Relaxed structures from a DFT study of the reaction SiH2Cl2 → SiH2Cl* + Cl* (dissociative adsorption) on bare amorphous InGaZnO4

They can include metastable forms, forms that only their symmetry keeps from distorting, and reference structures, such as a clean host or a free molecule. Many lattices were held, and may come from another functional. Learned potentials proposed many of the starting structures, and made any amorphous part.

A slab (2 Cl, 12 Ga, 8 H, 12 In, 51 O, 1 Si and 12 Zn atoms), relaxed in r2SCAN+rVV10 with the first 49 atoms held:
98
Lattice="10.829 0 0 0.3179 10.7511 0 0 0 30" pbc="T T F"
H 6.159 1.301 6.038
H 9.985 6.903 6
O 6.706 1.677 6.732
H 1.831 8.44 6.737
O 10.09 6.826 6.95
O 8.868 9.608 7.05
H 6.772 5.285 7.134
O 2.513 8.651 7.381
H 3.297 10.146 7.561
Zn 3.717 7.121 7.902
Zn 6.086 3.032 8.03
O 6.423 4.947 7.963
O 2.601 5.678 8.016
In 7.698 0.346 8.124
Zn 0.766 6.134 8.088
Ga 9.493 8.29 8.071
O 3.888 10.652 8.162
O 5.386 7.717 8.442
O 4.489 2.702 9.114
O 0.259 7.92 9.051
O 1.716 3.176 9.243
Zn 1.709 9.127 9.236
Ga 4.83 9.322 9.173
O 7.258 2.042 9.269
In 2.622 1.39 9.402
H 9.552 5.044 9.396
O 10.501 5.272 9.447
O 6.345 10.305 9.376
O 8.415 7.617 9.45
In 3.377 4.463 9.578
In 6.727 6.307 9.645
O 9.246 10.389 9.787
O 0.994 0.127 9.881
O 3.435 8.629 10.243
In 5.629 1.426 10.6
O 8.09 4.944 10.619
O 4.987 5.459 10.582
Ga 10.218 0.599 10.681
O 9.913 2.411 10.734
Zn 8.079 2.971 10.749
In 10.23 7.105 10.838
In 7.68 9.351 10.783
In 0.573 3.853 10.89
O 3.678 0.929 11.12
O 2.184 5.177 11.183
Zn 4.381 7.154 11.381
O 6.287 7.765 11.385
O 6.467 2.804 11.964
Zn 2.419 8.977 11.968
O 0.553 8.485 11.904
O 6.578 0.084 11.98
O 10.431 5.551 12.213
Zn 5.71 4.575 12.319
Ga 8.692 5.009 12.439
O 8.739 8.322 12.413
O 9.952 0.355 12.542
O 1.53 2.623 12.485
Ga 2.894 1.324 12.767
O 3.153 7.264 12.889
Ga 10.233 9.322 13.063
O 2.526 10.425 13.149
In 2.346 5.285 13.221
O 7.168 5.713 13.199
Ga 7.071 7.571 13.203
O 9.013 3.392 13.275
In 6.38 1.241 13.618
O 4.283 4.595 13.643
In 10.699 2.066 13.677
O 4.319 1.695 13.891
O 5.644 8.535 14.025
Zn 3.865 8.055 14.507
O 1.239 4.629 14.832
O 6.526 2.93 14.917
Ga 4.68 3.282 14.888
O 10.597 9.552 14.875
Ga 8.279 3.353 15.02
Zn 1.983 10.449 15.005
O 1.359 1.512 15.113
O 7.879 7.824 15.082
O 7.426 10.708 15.14
Zn 8.967 0.101 15.397
O 9.389 1.924 15.394
Ga 6.593 9.129 15.511
O 2.475 8.752 15.609
O 8.928 4.896 15.761
Zn 0.79 8.071 15.783
Ga 10.797 5.01 16.17
In 1.982 3.05 16.347
Ga 8.587 6.665 16.278
O 10.468 6.825 16.416
O 3.942 3.254 16.504
Cl 4.32 6.479 16.564
O 5.555 9.194 16.983
O 0.525 3.885 17.439
Si 4.621 8.182 17.805
H 3.292 8.752 18.074
Cl 7.768 6.832 18.243
H 5.21 7.635 19.034

A slab (2 Cl, 12 Ga, 8 H, 12 In, 51 O, 1 Si and 12 Zn atoms), relaxed in r2SCAN+rVV10 with the first 49 atoms held:
98
Lattice="10.829 0 0 0.3179 10.7511 0 0 0 30" pbc="T T F"
H 6.159 1.301 6.038
H 9.985 6.903 6
O 6.706 1.677 6.732
H 1.831 8.44 6.737
O 10.09 6.826 6.95
O 8.868 9.608 7.05
H 6.772 5.285 7.134
O 2.513 8.651 7.381
H 3.297 10.146 7.561
Zn 3.717 7.121 7.902
Zn 6.086 3.032 8.03
O 6.423 4.947 7.963
O 2.601 5.678 8.016
In 7.698 0.346 8.124
Zn 0.766 6.134 8.088
Ga 9.493 8.29 8.071
O 3.888 10.652 8.162
O 5.386 7.717 8.442
O 4.489 2.702 9.114
O 0.259 7.92 9.051
O 1.716 3.176 9.243
Zn 1.709 9.127 9.236
Ga 4.83 9.322 9.173
O 7.258 2.042 9.269
In 2.622 1.39 9.402
H 9.552 5.044 9.396
O 10.501 5.272 9.447
O 6.345 10.305 9.376
O 8.415 7.617 9.45
In 3.377 4.463 9.578
In 6.727 6.307 9.645
O 9.246 10.389 9.787
O 0.994 0.127 9.881
O 3.435 8.629 10.243
In 5.629 1.426 10.6
O 8.09 4.944 10.619
O 4.987 5.459 10.582
Ga 10.218 0.599 10.681
O 9.913 2.411 10.734
Zn 8.079 2.971 10.749
In 10.23 7.105 10.838
In 7.68 9.351 10.783
In 0.573 3.853 10.89
O 3.678 0.929 11.12
O 2.184 5.177 11.183
Zn 4.381 7.154 11.381
O 6.287 7.765 11.385
O 6.467 2.804 11.964
Zn 2.419 8.977 11.968
O 6.508 0.048 12.009
O 0.644 8.313 12.146
O 8.867 8.273 12.055
O 10.458 5.49 12.179
O 1.505 2.414 12.341
Zn 5.737 4.594 12.298
Ga 8.735 4.951 12.423
O 10.008 0.177 12.572
Ga 2.963 1.318 12.834
O 3.345 7.428 12.984
Ga 7.369 7.53 13.088
In 2.415 5.501 13.237
O 7.24 5.682 13.2
O 9.017 3.327 13.267
Ga 10.166 9.083 13.257
O 3.026 10.215 13.354
In 6.504 1.259 13.632
In 10.701 1.985 13.585
O 4.305 4.64 13.608
O 4.44 1.775 13.826
Zn 4.371 8.901 13.865
O 6.121 8.396 14.149
O 8.87 7.886 14.384
O 1.256 4.826 14.825
O 1.575 1.521 14.882
Ga 4.764 3.34 14.852
O 6.614 2.93 14.961
Ga 8.363 3.423 15.045
O 10.923 9.694 14.98
O 7.781 10.671 15.001
Zn 2.053 10.412 15.091
O 9.582 2.062 15.447
Zn 9.236 0.227 15.468
Ga 6.877 9.201 15.643
O 8.913 5.04 15.735
Ga 8.653 6.925 15.956
Zn 0.596 8.211 16.132
In 1.998 3.139 16.172
Ga 10.782 5.098 16.209
O 2.375 8.841 16.241
Cl 4.992 10.373 16.189
H 4.551 7.462 16.293
O 3.948 3.369 16.431
O 10.386 6.854 16.708
O 7.452 7.96 16.817
Si 3.497 8.035 17.154
O 0.492 3.806 17.315
Cl 2.481 6.397 17.905
H 3.944 8.778 18.336

A slab (2 Cl, 12 Ga, 8 H, 12 In, 51 O, 1 Si and 12 Zn atoms), relaxed in r2SCAN+rVV10 with the first 49 atoms held:
98
Lattice="10.829 0 0 0.3179 10.7511 0 0 0 30" pbc="T T F"
H 6.159 1.301 6.038
H 9.985 6.903 6
O 6.706 1.677 6.732
H 1.832 8.44 6.737
O 10.09 6.826 6.95
O 8.868 9.608 7.05
H 6.772 5.285 7.134
O 2.513 8.651 7.381
H 3.297 10.146 7.561
Zn 3.717 7.121 7.902
Zn 6.086 3.032 8.03
O 6.423 4.947 7.963
O 2.601 5.678 8.016
In 7.698 0.346 8.124
Zn 0.766 6.134 8.088
Ga 9.493 8.29 8.071
O 3.888 10.652 8.162
O 5.386 7.717 8.442
O 4.489 2.702 9.114
O 0.259 7.92 9.051
O 1.716 3.176 9.243
Zn 1.709 9.127 9.236
Ga 4.83 9.322 9.173
O 7.258 2.042 9.269
In 2.622 1.39 9.402
H 9.552 5.044 9.396
O 10.501 5.272 9.447
O 8.415 7.617 9.45
O 6.345 10.305 9.376
In 3.377 4.463 9.578
In 6.727 6.307 9.645
O 9.246 10.39 9.787
O 0.994 0.127 9.881
O 3.435 8.628 10.243
In 5.629 1.426 10.6
O 8.09 4.944 10.619
O 4.987 5.459 10.582
Ga 10.218 0.599 10.681
O 9.913 2.411 10.734
Zn 8.079 2.971 10.749
In 10.23 7.105 10.838
In 7.68 9.351 10.783
In 0.573 3.853 10.89
O 3.678 0.929 11.12
O 2.184 5.177 11.183
Zn 4.381 7.154 11.381
O 6.286 7.765 11.385
O 6.467 2.804 11.964
Zn 2.419 8.978 11.968
O 6.555 0.06 12.011
O 0.603 8.438 11.96
O 10.434 5.529 12.202
O 8.817 8.295 12.222
Zn 5.683 4.551 12.294
O 1.505 2.465 12.427
Ga 8.698 4.983 12.431
O 9.981 0.306 12.528
Ga 2.933 1.266 12.814
O 3.231 7.313 12.922
Ga 7.111 7.499 13.11
Ga 10.224 9.276 13.086
In 2.36 5.384 13.238
O 7.149 5.65 13.173
O 9.033 3.41 13.334
O 2.885 10.246 13.305
O 4.262 4.574 13.613
In 6.441 1.209 13.666
In 10.669 2.018 13.664
O 4.375 1.684 13.906
O 5.776 8.362 14.268
Zn 3.867 8.495 14.361
O 8.316 7.797 14.6
O 1.221 4.699 14.834
O 6.554 2.913 14.946
Ga 4.705 3.289 14.868
O 10.701 9.593 14.859
O 1.42 1.504 15.025
Zn 1.89 10.409 15.033
Ga 8.303 3.37 15.077
O 7.522 10.673 15.206
O 9.414 1.931 15.416
Ga 7.052 8.954 15.459
O 2.536 8.75 15.723
Zn 9.07 0.105 15.78
O 8.87 4.944 15.895
Zn 0.814 8.117 15.904
Ga 8.666 6.794 16.088
Ga 10.789 5.024 16.213
In 1.982 3.059 16.279
O 3.931 3.345 16.468
O 10.478 6.839 16.525
O 7.514 7.974 17.02
O 0.515 3.831 17.408
Cl 9.576 9.857 17.886
H 6.508 9.46 18.449
Si 7.766 8.717 18.689
H 8.136 7.364 19.149
Cl 8.088 9.602 20.599

A slab (2 Cl, 12 Ga, 8 H, 12 In, 51 O, 1 Si and 12 Zn atoms), relaxed in r2SCAN+rVV10 with the first 49 atoms held:
98
Lattice="10.829 0 0 0.3179 10.7511 0 0 0 30" pbc="T T F"
H 6.159 1.301 6.038
H 9.985 6.903 6
O 6.706 1.677 6.732
H 1.831 8.44 6.737
O 10.09 6.826 6.95
O 8.868 9.608 7.05
H 6.772 5.285 7.134
O 2.513 8.651 7.381
H 3.297 10.146 7.561
Zn 3.717 7.121 7.902
Zn 6.086 3.032 8.03
O 6.423 4.947 7.963
O 2.601 5.678 8.016
In 7.698 0.346 8.124
Zn 0.766 6.134 8.088
Ga 9.493 8.29 8.071
O 3.888 10.652 8.162
O 5.386 7.717 8.442
O 4.489 2.702 9.114
O 0.259 7.92 9.051
O 1.716 3.176 9.243
Zn 1.709 9.127 9.236
Ga 4.83 9.322 9.173
O 7.258 2.042 9.269
In 2.622 1.39 9.402
H 9.552 5.044 9.396
O 10.501 5.272 9.447
O 6.345 10.305 9.376
O 8.415 7.617 9.45
In 3.377 4.463 9.578
In 6.727 6.307 9.645
O 9.246 10.389 9.787
O 0.994 0.127 9.881
O 3.435 8.629 10.243
In 5.629 1.426 10.6
O 8.09 4.944 10.619
O 4.987 5.459 10.582
Ga 10.218 0.599 10.681
O 9.913 2.411 10.734
Zn 8.079 2.971 10.749
In 10.23 7.105 10.838
In 7.68 9.351 10.783
In 0.573 3.853 10.89
O 3.678 0.929 11.12
O 2.184 5.177 11.183
Zn 4.381 7.154 11.381
O 6.287 7.765 11.385
O 6.467 2.804 11.964
Zn 2.419 8.977 11.968
O 6.527 0.046 12.017
O 0.623 8.396 12.037
O 10.445 5.516 12.189
O 8.852 8.285 12.159
O 1.501 2.414 12.339
Zn 5.726 4.577 12.293
Ga 8.719 4.968 12.423
O 9.987 0.25 12.523
Ga 2.96 1.325 12.851
O 3.329 7.414 12.972
Ga 7.276 7.522 13.11
In 2.423 5.475 13.237
O 7.201 5.674 13.187
Ga 10.204 9.214 13.167
O 9.009 3.352 13.261
O 2.986 10.215 13.356
In 10.678 1.993 13.597
O 4.29 4.571 13.595
In 6.546 1.228 13.658
Zn 4.32 8.928 13.828
O 4.454 1.68 13.879
O 6.031 8.458 14.185
O 8.555 7.892 14.567
O 1.575 1.507 14.847
O 1.266 4.761 14.791
Ga 4.763 3.29 14.855
O 10.786 9.695 14.87
O 6.617 2.922 14.955
Ga 8.367 3.415 15.046
Zn 1.837 10.38 14.995
O 7.703 10.715 15.178
O 9.563 2.052 15.417
Ga 7.208 8.995 15.537
O 8.948 4.99 15.782
Zn 9.162 0.266 15.887
Ga 8.62 6.811 16.117
In 1.987 3.081 16.171
Ga 10.845 5.129 16.181
O 2.25 8.925 16.257
O 3.942 3.324 16.43
Zn 0.309 8.573 16.503
O 10.429 6.866 16.653
Cl 4.848 10.249 16.677
H 4.264 7.434 16.811
O 7.365 7.838 16.937
Si 3.561 8.677 17.184
O 0.581 3.891 17.342
Cl 10.194 10.161 17.87
H 3.276 8.8 18.624

A slab (2 Cl, 12 Ga, 8 H, 12 In, 51 O, 1 Si and 12 Zn atoms), relaxed in r2SCAN+rVV10 with the first 49 atoms held:
98
Lattice="10.829 0 0 0.3179 10.7511 0 0 0 30" pbc="T T F"
H 6.159 1.301 6.038
H 9.985 6.903 6
O 6.706 1.677 6.732
H 1.831 8.44 6.737
O 10.09 6.826 6.95
O 8.868 9.608 7.05
H 6.772 5.285 7.134
O 2.513 8.651 7.381
H 3.297 10.146 7.561
Zn 3.717 7.121 7.902
Zn 6.086 3.032 8.03
O 6.423 4.947 7.963
O 2.601 5.678 8.016
In 7.698 0.346 8.124
Zn 0.766 6.134 8.088
Ga 9.493 8.29 8.071
O 3.888 10.652 8.162
O 5.386 7.717 8.442
O 4.489 2.702 9.114
O 0.259 7.92 9.051
O 1.716 3.176 9.243
Zn 1.709 9.127 9.236
Ga 4.83 9.322 9.173
O 7.258 2.042 9.269
In 2.622 1.39 9.402
H 9.552 5.044 9.396
O 10.501 5.272 9.447
O 6.345 10.305 9.376
O 8.415 7.617 9.45
In 3.377 4.463 9.578
In 6.727 6.307 9.645
O 9.246 10.389 9.787
O 0.994 0.127 9.881
O 3.435 8.629 10.243
In 5.629 1.426 10.6
O 8.09 4.944 10.619
O 4.987 5.459 10.582
Ga 10.218 0.599 10.681
O 9.913 2.411 10.734
Zn 8.079 2.971 10.749
In 10.23 7.105 10.838
In 7.68 9.351 10.783
In 0.573 3.853 10.89
O 3.678 0.929 11.12
O 2.184 5.177 11.183
Zn 4.381 7.154 11.381
O 6.287 7.765 11.385
O 6.467 2.804 11.964
Zn 2.419 8.977 11.968
O 0.567 8.488 11.909
O 6.61 0.101 11.979
O 10.428 5.553 12.211
Zn 5.71 4.576 12.297
O 1.524 2.493 12.405
Ga 8.691 5.008 12.436
O 8.756 8.312 12.397
O 9.994 0.345 12.549
Ga 2.914 1.263 12.808
O 3.177 7.298 12.893
Ga 10.235 9.315 13.068
In 2.358 5.356 13.237
O 7.169 5.707 13.197
Ga 7.076 7.562 13.181
O 9.008 3.4 13.288
O 2.809 10.267 13.304
In 6.388 1.254 13.62
O 4.283 4.613 13.607
In 10.709 2.103 13.661
O 4.335 1.713 13.911
O 5.681 8.588 13.943
Zn 3.834 8.478 14.337
O 1.186 4.586 14.768
O 6.526 2.934 14.93
Ga 4.685 3.328 14.871
O 10.624 9.536 14.881
O 1.404 1.494 15.018
Ga 8.278 3.35 15.036
O 7.873 7.833 15.047
Zn 1.95 10.416 15.117
O 7.475 10.734 15.144
Zn 9.019 0.115 15.395
O 9.424 1.942 15.402
Ga 6.603 9.161 15.444
O 2.472 8.674 15.652
O 8.891 4.889 15.813
Zn 0.79 8.007 15.795
Ga 10.784 4.973 16.148
In 1.997 2.981 16.341
Ga 8.558 6.675 16.271
O 10.437 6.792 16.432
O 3.922 3.431 16.468
O 5.25 9.287 16.627
O 0.526 3.839 17.4
Cl 2.73 0.314 17.812
Cl 7.537 7.069 18.118
Si 4.721 9.786 18.051
H 5.697 10.619 18.779
H 4.168 8.686 18.858

A slab (2 Cl, 12 Ga, 8 H, 12 In, 51 O, 1 Si and 12 Zn atoms), relaxed in r2SCAN+rVV10 with the first 49 atoms held:
98
Lattice="10.829 0 0 0.3179 10.7511 0 0 0 30" pbc="T T F"
H 6.159 1.301 6.038
H 9.985 6.903 6
O 6.706 1.677 6.732
H 1.831 8.44 6.737
O 10.09 6.826 6.95
O 8.868 9.608 7.05
H 6.772 5.285 7.134
O 2.513 8.651 7.381
H 3.297 10.146 7.561
Zn 3.717 7.121 7.902
Zn 6.086 3.032 8.03
O 6.423 4.947 7.963
O 2.601 5.678 8.016
In 7.698 0.346 8.124
Zn 0.766 6.134 8.088
Ga 9.493 8.29 8.071
O 3.888 10.652 8.162
O 5.386 7.717 8.442
O 4.489 2.702 9.114
O 0.259 7.92 9.051
O 1.716 3.176 9.243
Zn 1.709 9.127 9.236
Ga 4.83 9.322 9.173
O 7.258 2.042 9.269
In 2.622 1.39 9.402
H 9.552 5.044 9.396
O 10.501 5.272 9.447
O 6.345 10.305 9.376
O 8.415 7.617 9.45
In 3.377 4.463 9.578
In 6.727 6.307 9.645
O 9.246 10.389 9.787
O 0.994 0.127 9.881
O 3.435 8.629 10.243
In 5.629 1.426 10.6
O 8.09 4.944 10.619
O 4.987 5.459 10.582
Ga 10.218 0.599 10.681
O 9.913 2.411 10.734
Zn 8.079 2.971 10.749
In 10.23 7.105 10.838
In 7.68 9.351 10.783
In 0.573 3.853 10.89
O 3.678 0.929 11.12
O 2.184 5.177 11.183
Zn 4.381 7.154 11.381
O 6.287 7.765 11.385
O 6.467 2.804 11.964
Zn 2.419 8.977 11.968
O 6.547 0.055 12.011
O 0.624 8.399 12.036
O 10.441 5.519 12.189
O 8.852 8.29 12.165
O 1.499 2.401 12.324
Zn 5.719 4.572 12.294
Ga 8.714 4.974 12.422
O 9.993 0.255 12.526
Ga 2.952 1.312 12.854
O 3.319 7.402 12.962
Ga 7.273 7.523 13.104
In 2.416 5.466 13.245
O 7.192 5.676 13.185
Ga 10.211 9.221 13.166
O 9.004 3.362 13.264
O 2.977 10.199 13.38
In 10.674 2.012 13.592
O 4.273 4.538 13.584
In 6.538 1.219 13.661
Zn 4.301 8.882 13.844
O 4.448 1.649 13.89
O 6.048 8.511 14.155
O 8.547 7.873 14.572
O 1.572 1.53 14.832
O 1.229 4.736 14.771
O 6.609 2.923 14.947
Ga 4.752 3.267 14.853
O 10.76 9.692 14.885
Ga 8.358 3.418 15.046
Zn 1.796 10.407 14.995
O 7.648 10.729 15.227
O 9.548 2.047 15.409
Ga 7.232 8.983 15.521
O 8.937 4.988 15.797
Zn 9.13 0.275 15.899
Ga 8.603 6.805 16.134
In 1.974 3.093 16.175
Ga 10.839 5.141 16.181
H 4.675 9.384 16.341
O 3.934 3.289 16.43
Cl 3.879 6.635 16.384
O 2.195 9.12 16.412
Zn 0.295 8.596 16.555
O 10.418 6.879 16.65
O 7.34 7.844 16.937
Si 3.604 8.572 17.002
O 0.571 3.905 17.345
Cl 10.069 10.142 17.89
H 3.691 8.625 18.468

A slab (2 Cl, 12 Ga, 8 H, 12 In, 51 O, 1 Si and 12 Zn atoms), relaxed in r2SCAN+rVV10 with the first 49 atoms held:
98
Lattice="10.829 0 0 0.3179 10.7511 0 0 0 30" pbc="T T F"
H 6.159 1.301 6.038
H 9.985 6.903 6
O 6.706 1.677 6.732
H 1.832 8.44 6.737
O 10.09 6.826 6.95
O 8.868 9.608 7.05
H 6.772 5.285 7.134
O 2.513 8.651 7.381
H 3.297 10.146 7.561
Zn 3.717 7.121 7.902
Zn 6.086 3.032 8.03
O 6.423 4.947 7.963
O 2.601 5.678 8.016
In 7.698 0.346 8.124
Zn 0.766 6.134 8.088
Ga 9.493 8.29 8.071
O 3.888 10.652 8.162
O 5.386 7.717 8.442
O 4.489 2.702 9.114
O 0.259 7.92 9.051
O 1.716 3.176 9.243
Zn 1.709 9.127 9.236
Ga 4.83 9.322 9.173
O 7.258 2.042 9.269
In 2.622 1.39 9.402
H 9.552 5.044 9.396
O 10.501 5.272 9.447
O 8.415 7.617 9.45
O 6.345 10.305 9.376
In 3.377 4.463 9.578
In 6.727 6.307 9.645
O 9.246 10.39 9.787
O 0.994 0.127 9.881
O 3.435 8.628 10.243
In 5.629 1.426 10.6
O 8.09 4.944 10.619
O 4.987 5.459 10.582
Ga 10.218 0.599 10.681
O 9.913 2.411 10.734
Zn 8.079 2.971 10.749
In 10.23 7.105 10.838
In 7.68 9.351 10.783
In 0.573 3.853 10.89
O 3.678 0.929 11.12
O 2.184 5.177 11.183
Zn 4.381 7.154 11.381
O 6.286 7.765 11.385
O 6.467 2.804 11.964
Zn 2.419 8.978 11.968
O 0.563 8.479 11.937
O 6.572 0.084 11.957
O 10.427 5.541 12.208
Zn 5.712 4.577 12.305
O 1.537 2.498 12.425
Ga 8.694 4.992 12.442
O 8.752 8.315 12.395
O 10.007 0.333 12.537
Ga 2.944 1.269 12.817
O 3.2 7.303 12.904
Ga 10.218 9.318 13.098
In 2.397 5.352 13.228
O 7.168 5.698 13.193
Ga 7.085 7.552 13.191
O 9 3.358 13.261
O 2.844 10.26 13.296
In 6.469 1.276 13.584
O 4.304 4.588 13.64
In 10.709 2.057 13.653
O 4.393 1.693 13.891
O 5.7 8.541 14.095
Zn 3.822 8.504 14.332
O 1.267 4.652 14.809
Ga 4.728 3.282 14.884
O 10.703 9.572 14.882
O 7.67 10.701 14.918
O 1.456 1.502 15.017
O 6.573 2.921 14.957
Ga 8.328 3.338 15.037
O 7.988 7.804 15.015
Zn 1.89 10.409 15.046
O 9.5 1.966 15.426
Ga 6.793 9.186 15.427
Zn 9.109 0.131 15.665
O 8.984 4.905 15.705
O 2.518 8.736 15.708
Zn 0.823 8.048 15.848
Ga 10.83 5.017 16.163
In 2.011 3.046 16.289
Ga 8.591 6.646 16.272
O 3.966 3.281 16.492
O 10.469 6.823 16.487
O 6.172 9.461 17.105
O 0.568 3.871 17.409
Cl 9.09 10.066 17.912
H 6.465 1 18.145
Cl 7.504 6.619 18.111
Si 6.95 10.289 18.226
H 6.789 9.741 19.581
